Relaxed crystal structures

Nb5Pd4P4 (I4/m), relaxed in r2SCAN:
{"group": "I4/m", "cell": {"a": 10.383, "c": 3.623}, "sites": [["Nb", "2a", 0, 0, 0], ["Nb", "8h", 0.3125, 0.3778, 0], ["Pd", "8h", 0.1155, 0.5955, 0], ["P", "8h", 0.0594, 0.2437, 0]]}

Nb5Pd4P4 (I4/m), relaxed in PBEsol:
{"group": "I4/m", "cell": {"a": 10.294, "c": 3.606}, "sites": [["Nb", "2a", 0, 0, 0], ["Nb", "8h", 0.3114, 0.377, 0], ["Pd", "8h", 0.1152, 0.5943, 0], ["P", "8h", 0.0593, 0.2434, 0]]}

Nb5As4 (I4/m), relaxed in r2SCAN:
{"group": "I4/m", "cell": {"a": 9.902, "c": 3.47}, "sites": [["Nb", "2a", 0, 0, 0], ["Nb", "8h", 0.305, 0.3697, 0], ["As", "8h", 0.054, 0.2796, 0]]}

Nb5H4 (I4/m), relaxed in r2SCAN:
{"group": "I4/m", "cell": {"a": 7.683, "c": 3.447}, "sites": [["Nb", "2a", 0, 0, 0], ["Nb", "8h", 0.201, 0.4004, 0], ["H", "8h", 0.0006, 0.7487, 0]]}

Nb5Pd4As4 (I4/m), relaxed in r2SCAN:
{"group": "I4/m", "cell": {"a": 10.549, "c": 3.78}, "sites": [["Nb", "2a", 0, 0, 0], ["Nb", "8h", 0.3119, 0.3819, 0], ["Pd", "8h", 0.1112, 0.5963, 0], ["As", "8h", 0.0659, 0.2444, 0]]}

Nb5Pd4As4 (I4/m), relaxed in PBEsol:
{"group": "I4/m", "cell": {"a": 10.445, "c": 3.766}, "sites": [["Nb", "2a", 0, 0, 0], ["Nb", "8h", 0.3103, 0.3807, 0], ["Pd", "8h", 0.1111, 0.5945, 0], ["As", "8h", 0.0657, 0.244, 0]]}
